Computed properties of Ca2TaN3 (C2/c)

This crystal was derived from Ca2NbN3 (C2/c; itself a constructed crystal) by replacing Nb by Ta.

We optimised the atoms and lattice with plane-wave HSE06 in our DFT code, keeping the symmetry. We then ran mBEEF (VASP) on the result. For comparison we relaxed it with r2SCAN (our DFT code) and the machine-learned potential PET-OMat-S+D3(BJ).

Computing times, on virtual CPUs of a shared AMD EPYC server
Method | k-points | One run
HSE06 (our DFT code) | 4×4×4 | 49 s on 2 CPUs
r2SCAN (our DFT code) | 5×5×5 | 55 s on 1 CPU
mBEEF (VASP) | 5×5×5 | not given
r2SCAN+D3(BJ)-ATM (our DFT code) | 5×5×5 | 31 s on 1 CPU
HSEsol (our DFT code) | 3×3×3 | 44 s on 1 CPU
PET-OMat-S+D3(BJ) | n/a | under 1 s on 1 CPU
One run is the wall time to compute the 12-atom cell from scratch, at fixed geometry with those k-points, plus any analysis of its bands, orbitals and charges, which differs between methods. Semilocal runs correct the energies, forces and stresses of HSE06 (our DFT code) and HSEsol (our DFT code) for a coarse k-mesh, and a single run's time leaves them out.

mBEEF is a meta-GGA that was fitted to molecules, solids and adsorption together. mBEEF typically makes a semiconductor's gap 0.5 eV too narrow.

Band gap (eV): HSE06 gives 2.27, r2SCAN gives 1.62, mBEEF gives 1.71
Formation energy (eV/atom): HSE06 gives −1.298, r2SCAN gives −1.472, PET-OMat-S+D3(BJ) gives −1.406
Volume per atom (Å³): HSE06 gives 15.30, r2SCAN gives 15.32, PET-OMat-S+D3(BJ) gives 15.19
Bulk modulus (GPa): PET-OMat-S+D3(BJ) gives 126
Harmonic-mean electron mass (m_e): r2SCAN gives 0.516
Harmonic-mean hole mass (m_e): r2SCAN gives 0.56
Shear modulus (GPa): PET-OMat-S+D3(BJ) gives 53
Debye temperature from elasticity (K): PET-OMat-S+D3(BJ) gives 416

In HSE06 the gap is indirect.

At 0 K, HSE06 finds no imaginary vibration at the zone centre.

data_Ca2TaN3
_symmetry_space_group_name_H-M 'C2/c'
_symmetry_Int_Tables_number 15
_cell_length_a 10.316
_cell_length_b 6.738
_cell_length_c 5.909
_cell_angle_alpha 90
_cell_angle_beta 116.62
_cell_angle_gamma 90
loop_
_atom_site_label
_atom_site_fract_x
_atom_site_fract_y
_atom_site_fract_z
N1 0 0.1334 0.25
N2 0.1407 0.4394 0.0642
Ca1 0.1667 0.0841 0.0782
Ta1 0 0.4193 0.25

Ca has 5 N at 2.37 to 2.49 Å; Ta has 5 N at 1.93 to 2.18 Å.